Relaxed structures from a DFT study of randomly placed interstitial O atoms in TiSi2 (Cmcm); 12.1 per 100 lattice sites

They can include metastable forms, forms that only their symmetry keeps from distorting, and reference structures, such as a clean host or a free molecule. Many lattices were held, and may come from another functional. Learned potentials proposed many of the starting structures, and made any amorphous part.

A periodic cell (24 O, 132 Si and 66 Ti atoms), relaxed in PBEsol with the lattice free:
222
Lattice="1.8497 -6.8188 -10.4283 15.4633 0.1884 3.4576 -0.2077 -13.7258 6.9758" pbc="T T T"
Ti 2.2 -8.217 -9.618
O 10.122 -7.368 -8.04
Si 11.787 -7.286 -7.862
Ti 2.26 -5.567 -7.894
Si 1.995 -10.153 -7.84
Si 7.439 -7.81 -7.809
Si 3.999 -7.622 -7.788
O 14.028 -7.116 -7.364
Ti 9.485 -8.187 -6.272
Si 7.599 -5.948 -6.27
Si 2.037 -12.544 -6.134
Si 3.875 -10.287 -6.094
Si 11.434 -10.143 -6.06
Ti 5.741 -8.39 -6.129
Ti 2.211 -8.201 -6.053
Si 5.192 -13.026 -6.026
Si 7.691 -10.199 -6.011
O 6.87 -13.029 -5.943
Si 3.878 -5.973 -5.943
Ti 13.071 -8.114 -5.812
Si 11.471 -5.891 -5.792
Si 3.697 -17.594 -4.461
O 14.24 -7.2 -4.463
Si 15.928 -7.205 -4.471
Ti 5.892 -5.508 -4.462
Si 2.025 -14.332 -4.357
Ti 15.69 -11.87 -4.412
Si 1.983 -10.226 -4.369
Si 4.146 -7.825 -4.404
O 8.977 -7.488 -4.393
O 1.274 -7.363 -4.444
Ti 9.296 -5.391 -4.354
Ti 13.569 -4.888 -4.432
Si 3.789 -3.666 -4.406
Si 9.139 -14.56 -4.347
Ti 3.632 -12.269 -4.272
Ti 7.828 -12.245 -4.278
Si 5.733 -10.436 -4.304
Si 9.609 -10.277 -4.252
Si 13.539 -10.2 -4.297
Si 7.281 -7.637 -4.337
Ti 1.558 -5.248 -4.304
O 3.927 -15.847 -4.165
Si 5.324 -14.797 -4.228
Ti 11.577 -12.108 -4.212
Si 11.215 -8.258 -4.111
O 2.337 -19.847 -2.908
Si 11.19 -6.17 -2.865
O 12.844 -5.881 -2.888
Si 15.612 -5.15 -2.913
Si 4.012 -19.91 -2.75
O 2.627 -6.145 -2.813
Si 13.248 -16.777 -2.68
Ti 11.051 -15.136 -2.68
Ti 15.174 -14.717 -2.692
Si 15.526 -9.811 -2.668
Ti 2.216 -8.226 -2.709
Ti 13.334 -7.996 -2.71
Si 4.306 -6.094 -2.661
Si 9.283 -17.1 -2.591
Si 1.54 -16.963 -2.575
Si 9.668 -12.859 -2.552
Si 13.68 -12.427 -2.649
Si 5.71 -3.612 -2.619
Si 9.435 -3.35 -2.625
Si 1.835 -3.291 -2.634
Si 5.66 -17.182 -2.476
Ti 7.179 -15.099 -2.515
Si 5.15 -13.063 -2.501
O 6.843 -12.994 -2.549
Si 1.845 -12.698 -2.482
Si 3.814 -10.318 -2.54
Si 7.632 -10.215 -2.539
Si 11.589 -10.091 -2.483
Ti 5.687 -8.367 -2.501
Ti 9.155 -8.177 -2.389
Si 7.499 -6.047 -2.425
Ti 3.391 -15.032 -2.282
Ti 13.634 -5.036 -1.172
Si 15.062 -7.204 -1.076
Si 2.147 -1.246 -1.054
Si 9.219 -14.691 -1.007
Ti 15.638 -11.881 -0.956
Ti 1.924 -5.44 -1.034
Ti 9.469 -19.088 -0.853
Si 3.606 -17.226 -0.916
Si 15.031 -16.766 -0.916
O 11.811 -14.182 -0.903
Si 13.476 -14.209 -0.916
O 15.799 -13.951 -0.935
Ti 7.8 -12.285 -0.865
Si 1.845 -10.259 -0.886
Si 13.601 -9.997 -0.909
Ti 9.735 -5.297 -0.881
Si 3.875 -3.605 -0.908
Si 11.494 -3.104 -0.927
Si 15.308 -3.053 -0.886
Ti 5.501 -19.209 -0.837
Si 7.466 -17.175 -0.798
Si 11.201 -17.067 -0.842
Si 1.476 -14.424 -0.822
Ti 11.644 -12.084 -0.849
Si 5.671 -10.4 -0.806
Si 9.577 -10.322 -0.77
Si 3.858 -7.738 -0.808
O 10.082 -7.44 -0.757
Si 7.579 -3.629 -0.823
Ti 13.272 -18.78 -0.689
Ti 3.539 -12.365 -0.673
Si 11.783 -7.315 -0.742
Ti 5.7 -5.569 -0.677
Si 5.355 -14.605 -0.57
Si 7.308 -7.721 -0.634
Si 5.678 -12.53 0.614
Si 11.687 -5.386 0.736
Si 1.598 -17.121 0.827
Si 13.087 -16.618 0.843
Si 13.649 -12.473 0.764
Si 15.522 -9.842 0.756
Ti 1.801 -8.248 0.75
Si 1.969 -3.472 0.789
Si 5.473 -17.143 0.867
Si 9.338 -17.106 0.924
Ti 3.371 -15.244 0.908
Ti 7.582 -15.117 0.893
Ti 10.964 -14.975 0.867
Ti 15.213 -14.747 0.882
Si 3.651 -10.241 0.903
Si 11.574 -9.851 0.883
Ti 9.297 -8.271 0.89
Ti 13.605 -7.912 0.864
Si 7.844 -5.859 0.871
Si 15.155 -5.593 0.877
Si 5.694 -3.55 0.924
Si 9.62 -3.242 0.878
Si 13.439 -3.079 0.883
Ti 3.827 -1.569 0.867
Ti 7.367 -1.583 0.877
Si 15.353 -18.714 1.039
O 8.278 -13.077 0.988
Si 7.536 -10.201 0.961
Ti 5.44 -8.385 1
Si 3.804 -6.08 0.951
Ti 11.74 -1.063 0.953
O 2.933 -13.19 1.121
Si 1.264 -12.853 1.128
Si 9.897 -12.547 1.076
Si 15.663 -7.47 2.319
Si 5.601 -14.561 2.356
Si 13.274 -14.251 2.453
Ti 3.966 -12.333 2.534
Ti 11.857 -11.917 2.53
Ti 15.392 -11.937 2.52
Si 13.609 -9.986 2.483
Si 0.25 -7.489 2.534
Ti 1.89 -5.443 2.483
Si 7.345 -17.183 2.598
Si 15.057 -16.68 2.586
Ti 7.273 -12.389 2.611
Si 1.734 -10.45 2.604
Si 9.485 -10.381 2.561
Si 3.438 -7.83 2.556
O 12.725 -7.178 2.568
Ti 9.849 -5.304 2.605
Ti 13.393 -5.118 2.609
Si 3.88 -3.611 2.631
Si 7.708 -3.519 2.626
Si 15.43 -3.203 2.572
Si 11.275 -16.889 2.66
Si 5.608 -10.386 2.668
Si 11.041 -7.592 2.677
O 6.177 -7.512 2.711
Si 7.862 -7.482 2.702
Ti 5.99 -5.448 2.734
Si 11.541 -3.192 2.667
Si 1.599 -15.045 2.774
Si 9.281 -14.95 2.901
Si 13.859 -0.295 2.963
O 10.819 -12.57 4.118
Si 11.656 -9.76 4.094
Ti 13.775 -7.876 4.084
Si 15.569 -5.732 4.083
Ti 3.809 -15.383 4.234
Si 9.16 -12.927 4.216
Si 13.595 -12.625 4.242
Si 13.175 -16.614 4.322
Ti 11.471 -14.596 4.333
Si 2.091 -13.09 4.315
Si 3.689 -10.344 4.271
Si 15.354 -9.959 4.315
Ti 1.718 -8.325 4.259
Si 13.597 -3.017 4.34
Ti 15.189 -14.783 4.382
O 4.037 -13.285 4.372
Si 5.79 -13.128 4.424
O 0.385 -13 4.387
Si 7.471 -10.359 4.368
Ti 5.279 -8.325 4.402
Ti 7.162 -15.293 4.455
Ti 9.253 -8.41 4.487
Si 7.957 -5.903 4.466
Si 11.659 -5.434 4.468
Ti 11.695 -11.861 5.819
Si 11.716 -7.334 5.927
Si 13.35 -9.915 5.976
O 14.016 -7.13 5.987
Si 13.288 -14.139 6.095
Si 9.321 -10.404 6.128
Si 5.598 -10.337 6.107
O 10.048 -7.428 6.096
Si 5.388 -14.859 6.182
O 8.111 -14.56 6.215
Si 9.769 -14.204 6.232
Ti 7.515 -12.448 6.175
Ti 3.864 -12.28 6.19
Ti 14.994 -11.935 6.206
Si 9.751 -12.357 7.747
Si 13.09 -12.507 7.844
Si 15.18 -9.838 7.77
Ti 15.035 -14.735 7.915
Si 5.581 -13.053 7.885
Ti 14.964 -11.845 9.38

A periodic cell (24 O, 132 Si and 66 Ti atoms), relaxed in PBEsol with the lattice free:
222
Lattice="-9.6146 6.8309 6.9737 3.8938 13.7151 -3.4806 -11.5518 -0.0334 -10.4526" pbc="T T T"
Ti -7.783 12.316 -13.179
Si -5.904 12.488 -11.46
Ti -9.76 8.444 -11.44
Si -7.709 10.193 -11.407
Si -9.482 12.802 -11.402
O -10.197 6.224 -11.341
Si -5.826 14.415 -9.9
O -10.873 0.668 -9.825
O -8.808 7.562 -9.764
Si -11.589 3.713 -9.708
Ti -9.153 5.449 -9.682
Ti -4.165 12.196 -9.676
Ti -7.627 12.274 -9.675
Si -9.457 14.533 -9.716
Si -7.138 7.502 -9.62
Si -11.369 8.17 -9.589
Si -5.806 10.196 -9.619
Si -9.509 10.398 -9.561
Si -11.55 17.076 -9.618
Si -13.491 14.681 -9.486
Ti -11.178 12.356 -9.424
Si -11.157 6.085 -8.166
Ti -11.623 1.439 -8.066
O -12.854 6.142 -8.063
Si -2.213 12.772 -8.067
Si -9.586 3.398 -7.964
Si -13.422 12.783 -7.992
Si -5.875 12.922 -7.962
Ti -7.617 15.135 -7.994
Si -13.529 3.237 -7.9
Ti -13.146 8.311 -7.92
Ti -9.487 8.274 -7.9
Si -3.879 10.263 -7.867
Si -9.618 17.04 -7.938
Si -15.243 10.112 -7.842
Si -11.371 10.236 -7.764
Si -7.6 10.27 -7.849
Ti -15.24 14.974 -7.773
Ti -11.362 15.021 -7.844
Si -13.41 16.876 -7.816
Si -15.49 18.929 -7.78
Ti -5.724 8.263 -7.69
Si -9.018 12.976 -7.691
Si -15.377 6.053 -7.646
Si -7.529 6.116 -7.594
O -10.704 13.065 -7.582
Si -11.516 3.424 -6.246
Si -7.754 3.4 -6.166
Ti -13.512 5.296 -6.236
Si -15.077 7.968 -6.247
Si -7.659 8.164 -6.154
Ti -15.107 12.152 -6.189
Ti -3.943 12.331 -6.16
Ti -0.189 12.438 -6.185
Si -2.36 14.626 -6.249
Si -11.544 17.1 -6.157
Ti -9.719 5.452 -6.101
Si -11.666 7.523 -6.05
Si -3.36 7.481 -6.068
Si -13.307 10.248 -6.106
Si -5.675 10.373 -6.097
Si -1.997 10.442 -6.1
Si -13.343 14.369 -6.11
O -4.339 14.464 -6.148
Si -6.054 14.604 -6.128
Si -9.491 15.018 -6.075
Si -15.417 16.99 -6.099
Si -7.762 17.086 -6.118
Ti -13.546 18.961 -6.096
Ti -5.712 5.243 -6.03
O -5.043 7.276 -6.033
Si -17.123 10.269 -6.049
Si -9.49 10.557 -5.967
Ti -11.716 12.243 -6.039
Ti -7.354 12.312 -5.974
Si -16.828 14.287 -6.042
O -9.995 7.599 -5.936
Ti -7.9 1.273 -4.67
O -16.783 6.106 -4.52
Si -15.096 6.09 -4.514
Si -7.732 6.165 -4.465
Ti -5.796 8.34 -4.476
Si -9.675 3.363 -4.409
Si -3.778 5.484 -4.351
Si -11.797 5.776 -4.434
Ti -13.408 8.231 -4.418
Ti -16.914 8.289 -4.36
Si -3.819 10.268 -4.37
Si -0.085 10.449 -4.367
Si -2.053 12.827 -4.402
Si -9.953 12.977 -4.389
Si 1.814 12.968 -4.435
Ti -15.138 14.963 -4.382
Si -13.432 16.938 -4.353
Si -5.865 17.057 -4.351
Si -5.888 3.155 -4.349
Si -19.06 10.155 -4.331
Si -11.492 10.177 -4.321
Si -15.198 10.262 -4.323
Si -7.511 10.318 -4.266
Si -16.756 12.558 -4.344
Si -13.529 12.726 -4.331
Ti -11.473 15.098 -4.345
Si -9.647 17.118 -4.335
O -12.836 19.829 -4.343
Ti -9.28 8.433 -4.195
Ti -1.871 8.474 -4.241
Si -5.585 12.899 -4.243
O -8.275 13.07 -4.228
Ti -7.64 15.085 -4.231
Ti -3.931 15.183 -4.216
Si -18.809 7.375 -2.976
Ti -5.898 5.416 -2.892
O -4.576 0.712 -2.824
Si -3.775 3.413 -2.76
Ti -13.573 5.317 -2.683
Si -4.321 7.49 -2.684
Si -7.411 7.762 -2.659
Si -0.05 7.864 -2.652
Si 1.845 10.503 -2.681
Ti -0.064 12.503 -2.68
Si -2.002 14.553 -2.702
Si -7.894 3.653 -2.589
Ti -10.003 5.426 -2.611
Ti -2.041 5.506 -2.55
Si -11.914 7.536 -2.625
O -10.234 7.564 -2.593
Si -15.1 7.69 -2.629
Si -17.131 10.23 -2.583
Si -5.617 10.257 -2.566
Ti -11.616 12.197 -2.61
Ti -3.768 12.261 -2.642
Si 1.739 14.591 -2.585
Si -9.646 14.943 -2.636
Si -7.792 17.156 -2.576
Si -11.603 17.306 -2.636
O -2.643 7.529 -2.505
Si -13.335 10.186 -2.546
Si -9.465 10.474 -2.518
Si -1.858 10.471 -2.549
Ti -7.316 12.295 -2.511
O -12.079 14.258 -2.493
Ti -9.637 19.178 -2.491
Ti -15.205 12.176 -2.385
Si -13.747 14.304 -2.414
Si -5.765 14.535 -2.432
Ti -3.866 1.394 -0.969
Si -5.836 2.992 -1.013
Si -2.14 3.462 -0.874
O -5.48 4.719 -0.878
Si -4.166 5.855 -0.89
Si -7.431 5.985 -0.873
O -9.099 6.233 -0.885
Ti -17.166 8.133 -0.945
Ti -1.626 8.395 -0.859
Si 0.113 10.417 -0.867
Si -5.424 12.723 -0.858
Si -9.906 13.033 -0.919
Ti -3.774 15.04 -0.901
Ti -11.458 15.334 -0.859
Si -1.965 16.918 -0.893
Si -5.903 17.075 -0.854
Ti -0.354 1.636 -0.836
Si -11.907 5.924 -0.825
Si -15.045 6.078 -0.826
Ti -13.456 8.22 -0.769
Ti -5.883 8.222 -0.789
Ti -9.256 8.325 -0.813
Si -15.358 10.111 -0.79
Si -3.782 10.116 -0.841
Si -11.401 10.155 -0.827
Si -7.537 10.279 -0.78
Si -2.235 12.913 -0.808
O -8.228 13.094 -0.817
Ti -0.104 15.018 -0.819
Ti -7.962 15.204 -0.766
Si -9.665 17.21 -0.83
Si -0.304 5.954 -0.704
Si -13.327 12.277 -0.733
O -0.55 12.991 -0.715
O -2.545 7.562 0.75
Ti -9.981 5.428 0.804
Ti -2.368 5.388 0.842
Si -11.417 7.71 0.758
Si -7.844 3.507 0.858
Si -4.216 7.571 0.855
Si -13.389 10.253 0.918
Si -9.415 10.399 0.938
Si -1.722 10.484 0.87
Ti -3.773 12.152 0.914
Ti -11.412 12.295 0.942
Si -5.321 14.35 0.946
Si -4.106 16.958 0.882
Si -7.843 17.307 0.904
Ti -5.847 19.155 0.928
Si -3.927 3.295 0.952
Si -15.243 7.836 1.028
Si -5.646 10.214 0.961
Ti -7.301 12.284 0.954
O -7.005 14.409 0.95
Si -9.879 14.644 0.969
Si -7.608 7.657 1.146
Ti -5.98 5.384 1.153
Si -8.073 5.664 2.506
Ti -13.185 8.304 2.534
Si -11.39 10.292 2.637
Ti -7.956 15.244 2.614
Si -5.883 17 2.628
Si -11.606 6.141 2.673
Ti -9.614 8.32 2.731
Si -7.597 10.284 2.745
Si -5.42 12.623 2.67
Si -9.542 12.918 2.708
Ti -5.704 8.252 2.789
O -5.482 6.184 2.971
Si -11.563 7.842 4.347
O -6.949 14.407 4.329
Ti -6.213 5.047 4.358
Ti -7.265 12.309 4.443
Si -9.569 10.549 4.501
O -8.965 7.552 4.608
Si -7.309 7.375 4.786

A periodic cell (24 O, 132 Si and 66 Ti atoms), relaxed in PBEsol with the lattice free:
222
Lattice="11.4685 0.1597 7.0497 -4.0229 -13.7951 3.5159 9.3929 -6.7124 -10.49" pbc="T T T"
Ti 9.359 -8.264 -9.725
Ti 7.13 -12.178 -7.972
Si 9.374 -10.442 -7.965
Si 10.996 -7.786 -8.014
Si 7.62 -7.637 -7.881
Ti 9.357 -8.304 -6.261
Ti 7.01 -15.201 -6.154
O 10.567 -12.969 -6.221
Si 8.886 -12.894 -6.2
Si 7.493 -10.207 -6.207
O 12.438 -6.071 -6.197
Si 7.134 -19.778 -6.081
Si 5.27 -17.103 -6.149
O 6.993 -13.04 -6.058
Si 5.277 -12.902 -6.13
Si 11.216 -10.231 -6.146
Ti 12.639 -8.181 -6.084
Si 10.766 -6.095 -6.132
Si 7.571 -5.994 -6.073
Ti 5.904 -8.102 -5.979
Si 14.823 -7.482 -5.062
Si 10.956 -17.12 -4.505
O 11.644 -14.317 -4.534
Ti 5.261 -19.144 -4.385
Ti 9.204 -19.126 -4.437
Si 3.459 -17.201 -4.372
Si 7.181 -17.195 -4.361
Si 8.838 -14.551 -4.351
Si 13.321 -14.303 -4.44
Ti 11.387 -12.21 -4.432
Si 9.301 -10.614 -4.44
Ti 5.661 -5.361 -4.388
O 3.816 -14.272 -4.275
Ti 3.745 -12.084 -4.294
Si 5.668 -10.227 -4.347
Si 13.04 -10.091 -4.3
Si 7.856 -7.629 -4.289
O 16.28 -7.078 -4.327
Ti 12.869 -5.496 -4.334
Si 5.539 -14.442 -4.205
Ti 15.018 -11.874 -4.192
O 9.231 -8.878 -4.227
O 5.079 -7.386 -4.245
Si 11.087 -7.432 -4.155
Ti 9.378 -5.318 -4.235
Ti 7.401 -12.211 -4.114
Si 17.039 -12.109 -2.853
O 14.093 -6.311 -2.913
Ti 10.826 -15.098 -2.776
Si 15.099 -4.909 -2.759
Si 11.084 -18.996 -2.651
Si 13.054 -16.803 -2.679
Si 3.839 -9.928 -2.689
Ti 17.317 -7.968 -2.688
O 17.608 -5.899 -2.678
Si 19.294 -5.871 -2.709
Si 1.723 -17.072 -2.565
Si 5.368 -17.104 -2.586
Si 9.138 -17.092 -2.63
Si 9.327 -12.863 -2.612
Si 1.86 -12.655 -2.598
Si 18.966 -9.965 -2.628
Si 15.163 -9.705 -2.609
Ti 6.012 -8.172 -2.602
Ti 13.075 -8.06 -2.63
Si 7.554 -5.942 -2.603
Si 3.887 -5.596 -2.561
Si 5.68 -3.232 -2.632
Ti 7.256 -15.14 -2.516
Ti 14.806 -14.861 -2.497
Si 11.333 -10.275 -2.47
Si 12.796 -12.877 -2.442
O 14.461 -12.699 -2.354
Si 7.512 -10.232 -2.424
Ti 3.622 -15.059 -2.327
Si 5.564 -12.82 -2.319
Ti 9.519 -8.079 -2.273
Si 11.15 -5.842 -2.328
Si 16.793 -14.159 -1.052
Ti 12.982 -18.84 -0.974
Si 11.193 -16.955 -1.004
Ti 13.424 -5.462 -0.957
Si 14.923 -16.977 -0.866
Si 9.236 -14.525 -0.875
Ti 3.484 -11.82 -0.894
Si 4.227 -7.506 -0.944
Ti 5.743 -5.242 -0.884
Si 3.776 -3.394 -0.861
Si 1.78 -0.861 -0.94
Si 7.252 -17.2 -0.82
Ti 7.574 -12.247 -0.783
Ti 15.375 -11.757 -0.847
Si 1.464 -10.287 -0.783
Si 9.43 -10.243 -0.756
Si 5.629 -10.127 -0.803
Si 13.247 -10.109 -0.812
Si 17.058 -9.835 -0.817
Si 11.498 -7.734 -0.783
O 2.539 -7.597 -0.76
Si 15.342 -7.57 -0.806
Ti 2.042 -5.556 -0.778
Ti 17.02 -5.243 -0.794
Si 11.339 -3.601 -0.81
Si 7.509 -3.255 -0.812
Si 3.565 -17.121 -0.746
Si 5.65 -14.754 -0.685
Si 12.79 -14.526 -0.713
Ti 11.101 -12.308 -0.702
Si 7.642 -7.467 -0.736
Ti 9.195 -5.269 -0.728
O 0.483 -14.267 -0.591
Si 2.158 -14.107 -0.56
Ti 15.008 -14.889 0.708
O 4.063 -12.898 0.72
Si 13.389 -12.519 0.682
Si 5.751 -12.793 0.829
Si 9.146 -17.192 0.854
Si 13.105 -16.786 0.926
Ti -0.473 -15.32 0.877
Ti 10.922 -15.242 0.854
Si -0.366 -10.367 0.895
Si 11.362 -10.133 0.95
Si 3.763 -9.843 0.911
Ti 5.824 -8.058 0.891
Ti 13.314 -8.093 0.93
O 10.209 -5.937 0.943
Si 15.193 -5.915 0.888
Si 4.086 -5.848 0.887
Si 13.238 -3.577 0.917
Si 1.931 -3.454 0.86
Si 5.635 -3.184 0.911
Si 9.324 -3.136 0.94
Ti 3.627 -1.376 0.881
Si 5.434 -17.083 1.017
Si 7.576 -10.083 0.964
Si 15.241 -9.85 1.02
Ti 1.422 -8.302 1.005
Ti 9.588 -8.07 0.974
Si 0.313 -5.936 1.04
Si 11.905 -5.921 0.967
Si 7.396 -5.797 0.956
Ti 7.505 -15.243 1.109
Ti 3.79 -15.041 1.053
O 7.954 -13.137 1.134
Si 9.645 -13.09 1.207
Si 1.589 -12.29 1.178
Si 1.459 -14.505 2.338
O 11.747 -14.143 2.519
Ti 3.85 -11.926 2.509
Si 13.441 -14.2 2.59
Ti -0.55 -12.486 2.556
Si -2.256 -10.445 2.585
Si 1.606 -10.363 2.646
Si 5.676 -10.054 2.648
Si 7.529 -7.531 2.639
Si 15.284 -3.304 2.612
Ti 11.43 -12.086 2.685
Si 9.434 -10.179 2.683
Si 13.217 -10.115 2.711
Si -0.499 -8.08 2.654
O 2.485 -7.624 2.681
Si 4.165 -7.495 2.673
Ti 2.228 -5.493 2.655
Ti 9.283 -5.296 2.655
Ti 5.731 -5.158 2.666
Si 11.389 -3.62 2.705
Si 3.739 -3.401 2.656
Si 7.523 -3.179 2.704
Si 11.231 -17.079 2.835
Ti 7.405 -12.101 2.824
Si 11.445 -7.667 2.763
Ti 13.546 -5.414 2.774
O 4.297 -0.716 2.774
Si 5.951 -0.424 2.848
Si 14.89 -7.65 2.878
Si 9.582 -15.22 3.022
O 6.946 -14.305 2.994
Si 5.278 -14.139 3.006
Si 1.334 -12.95 4.182
O 3.009 -12.747 4.168
Ti 11.589 -1.399 4.178
Ti 3.268 -14.938 4.316
Si -0.379 -10.459 4.308
Ti 1.281 -8.414 4.337
Si 9.47 -13.091 4.368
Si 5.541 -12.028 4.434
Si 7.576 -10.059 4.437
Si 11.268 -10.125 4.44
Si 3.679 -9.919 4.4
Si 11.614 -5.911 4.429
Si 4.095 -5.776 4.445
Si 13.352 -3.39 4.431
Si 9.538 -3.193 4.351
Ti 7.848 -1.139 4.422
Ti 7.558 -15.469 4.479
Ti 5.782 -8.095 4.472
Ti 9.357 -8.06 4.459
O 8.872 -5.991 4.534
Si 7.174 -5.887 4.513
Si 5.588 -3.129 4.499
Ti 11.695 -14.773 4.558
Ti 13.082 -8.183 4.569
O 6.832 -14.258 5.932
Si 5.148 -14.194 5.858
Si 9.862 -0.791 5.919
Si 9.481 -14.997 5.95
Ti 7.441 -12.188 6.108
Ti 3.712 -12.061 6.121
Si 9.341 -10.199 6.145
Si 11.514 -3.408 6.132
Si 7.663 -3.33 6.098
Ti 11.254 -12.164 6.161
Si 5.608 -10.108 6.191
Si 11.231 -7.63 6.152
Ti 9.798 -5.321 6.167
Si 7.353 -7.47 6.416
Si 9.276 -13.051 7.694
Si 5.494 -12.69 7.929
Si 7.43 -10.194 7.877
Ti 9.345 -8.191 7.88
O 10.116 -6.135 8.015
Ti 7.497 -12.306 9.529

A periodic cell (132 Si and 66 Ti atoms), relaxed in PBEsol with the lattice free:
198
Lattice="1.7542 -6.6797 -10.6888 14.0565 0.0019 3.5655 -0.0001 -13.3573 7.1245" pbc="T T T"
Ti 1.755 -8.05 -9.799
Si 1.755 -10.013 -8.016
Si 5.269 -10.013 -8.016
Si 3.511 -7.478 -8.017
Si 7.025 -7.478 -8.016
Si 10.539 -7.477 -8.016
Ti 1.754 -5.309 -8.016
Si 1.754 -12.559 -6.236
Si 5.268 -12.559 -6.235
Si 3.512 -10.024 -6.234
Si 7.026 -10.024 -6.234
Si 10.54 -10.024 -6.233
Ti 1.755 -8.049 -6.236
Ti 5.269 -8.049 -6.235
Ti 8.783 -8.048 -6.235
Ti 12.297 -8.048 -6.234
Si 3.512 -5.88 -6.235
Si 7.025 -5.88 -6.235
Si 10.539 -5.88 -6.234
Si 14.054 -5.879 -6.234
Si 3.512 -16.692 -4.455
Si 1.754 -14.157 -4.455
Si 5.269 -14.156 -4.454
Si 8.783 -14.156 -4.454
Ti 3.511 -11.987 -4.453
Ti 7.025 -11.987 -4.453
Ti 10.539 -11.987 -4.452
Ti 14.053 -11.986 -4.451
Si 1.756 -10.013 -4.454
Si 5.27 -10.012 -4.453
Si 8.784 -10.012 -4.452
Si 12.298 -10.012 -4.452
Si 3.512 -7.477 -4.454
Si 7.026 -7.477 -4.453
Si 10.54 -7.477 -4.453
Si 14.054 -7.477 -4.452
Ti 1.755 -5.309 -4.453
Ti 5.269 -5.308 -4.453
Ti 8.783 -5.308 -4.452
Ti 12.297 -5.308 -4.451
Si 3.513 -3.334 -4.453
Si 3.511 -19.238 -2.674
Si 1.755 -16.704 -2.673
Si 5.269 -16.704 -2.672
Si 8.783 -16.703 -2.672
Ti 3.512 -14.728 -2.673
Ti 7.026 -14.727 -2.673
Ti 10.54 -14.727 -2.672
Ti 14.054 -14.727 -2.671
Si 1.755 -12.559 -2.673
Si 5.269 -12.559 -2.673
Si 8.783 -12.559 -2.672
Si 12.297 -12.558 -2.671
Si 3.513 -10.024 -2.671
Si 7.027 -10.024 -2.671
Si 10.541 -10.023 -2.67
Si 14.055 -10.023 -2.67
Ti 1.756 -8.049 -2.673
Ti 5.27 -8.048 -2.672
Ti 8.784 -8.048 -2.672
Ti 12.298 -8.047 -2.671
Si 3.512 -5.88 -2.672
Si 7.026 -5.879 -2.672
Si 10.54 -5.879 -2.671
Si 14.054 -5.879 -2.67
Si 1.757 -3.346 -2.672
Si 5.271 -3.345 -2.671
Si 8.784 -3.345 -2.67
Ti 5.268 -18.666 -0.891
Ti 8.782 -18.666 -0.891
Ti 12.296 -18.666 -0.89
Si 3.513 -16.691 -0.892
Si 7.027 -16.691 -0.891
Si 10.541 -16.691 -0.89
Si 14.054 -16.691 -0.889
Si 1.755 -14.157 -0.892
Si 5.269 -14.156 -0.892
Si 8.783 -14.156 -0.891
Si 12.297 -14.155 -0.89
Ti 3.512 -11.987 -0.891
Ti 7.026 -11.987 -0.89
Ti 10.54 -11.986 -0.889
Ti 14.054 -11.986 -0.889
Si 1.756 -10.013 -0.891
Si 5.271 -10.012 -0.891
Si 8.784 -10.012 -0.889
Si 12.298 -10.011 -0.889
Si 3.513 -7.477 -0.891
Si 7.027 -7.477 -0.89
Si 10.541 -7.477 -0.889
Si 14.055 -7.476 -0.889
Ti 1.756 -5.308 -0.89
Ti 5.27 -5.308 -0.89
Ti 8.783 -5.308 -0.889
Ti 12.297 -5.308 -0.889
Si 3.514 -3.333 -0.89
Si 7.028 -3.333 -0.89
Si 10.542 -3.333 -0.889
Si 14.056 -3.333 -0.889
Si 1.756 -16.704 0.89
Si 5.27 -16.703 0.89
Si 8.784 -16.703 0.891
Si 12.298 -16.703 0.892
Ti 3.513 -14.728 0.889
Ti 7.027 -14.727 0.89
Ti 10.541 -14.727 0.891
Ti 14.055 -14.726 0.891
Si 1.755 -12.559 0.889
Si 5.269 -12.558 0.89
Si 8.783 -12.558 0.891
Si 12.297 -12.557 0.892
Si 3.514 -10.024 0.891
Si 7.028 -10.024 0.891
Si 10.541 -10.023 0.893
Si 14.056 -10.023 0.893
Ti 1.757 -8.048 0.89
Ti 5.27 -8.048 0.891
Ti 8.784 -8.048 0.891
Ti 12.298 -8.047 0.892
Si 3.513 -5.879 0.89
Si 7.027 -5.879 0.891
Si 10.541 -5.879 0.892
Si 14.055 -5.878 0.892
Si 1.757 -3.346 0.891
Si 5.271 -3.345 0.892
Si 8.785 -3.345 0.893
Si 12.299 -3.345 0.893
Ti 3.514 -1.369 0.891
Ti 7.028 -1.369 0.891
Ti 10.542 -1.369 0.892
Si 7.027 -16.691 2.672
Si 10.541 -16.691 2.673
Si 14.055 -16.69 2.673
Si 1.756 -14.156 2.671
Si 5.27 -14.156 2.671
Si 8.783 -14.155 2.672
Si 12.298 -14.155 2.673
Ti 3.513 -11.987 2.672
Ti 7.026 -11.987 2.673
Ti 10.54 -11.986 2.673
Ti 14.054 -11.986 2.674
Si 1.757 -10.013 2.672
Si 5.271 -10.012 2.672
Si 8.785 -10.012 2.673
Si 12.299 -10.011 2.674
Si 3.514 -7.477 2.672
Si 7.027 -7.476 2.672
Si 10.541 -7.476 2.673
Si 14.055 -7.475 2.674
Ti 1.756 -5.308 2.673
Ti 5.27 -5.308 2.673
Ti 8.784 -5.307 2.674
Ti 12.298 -5.307 2.675
Si 7.029 -3.333 2.673
Si 10.543 -3.333 2.674
Si 14.057 -3.332 2.674
Si 12.299 -0.798 2.674
Si 12.298 -16.702 4.455
Ti 3.514 -14.727 4.452
Ti 7.027 -14.727 4.453
Ti 10.541 -14.727 4.454
Ti 14.055 -14.726 4.454
Si 1.756 -12.559 4.452
Si 5.27 -12.558 4.453
Si 8.784 -12.558 4.453
Si 12.298 -12.558 4.454
Si 3.514 -10.024 4.454
Si 7.028 -10.024 4.454
Si 10.542 -10.023 4.455
Si 14.056 -10.023 4.456
Ti 1.757 -8.048 4.453
Ti 5.271 -8.048 4.453
Ti 8.785 -8.048 4.454
Ti 12.299 -8.047 4.455
Si 7.027 -5.879 4.454
Si 10.542 -5.878 4.455
Si 14.056 -5.878 4.455
Si 12.3 -3.344 4.456
Si 1.756 -14.156 6.234
Si 5.27 -14.156 6.234
Si 8.784 -14.155 6.235
Si 12.299 -14.155 6.235
Ti 3.513 -11.987 6.235
Ti 7.027 -11.987 6.235
Ti 10.541 -11.986 6.236
Ti 14.055 -11.986 6.237
Si 5.272 -10.012 6.235
Si 8.786 -10.012 6.236
Si 12.3 -10.011 6.237
Si 10.542 -7.476 6.236
Si 14.056 -7.475 6.237
Ti 14.056 -14.726 8.017
Si 5.27 -12.558 8.016
Si 8.785 -12.558 8.016
Si 12.299 -12.558 8.017
Si 10.543 -10.023 8.018
Si 14.057 -10.022 8.019
Ti 14.056 -11.985 9.799
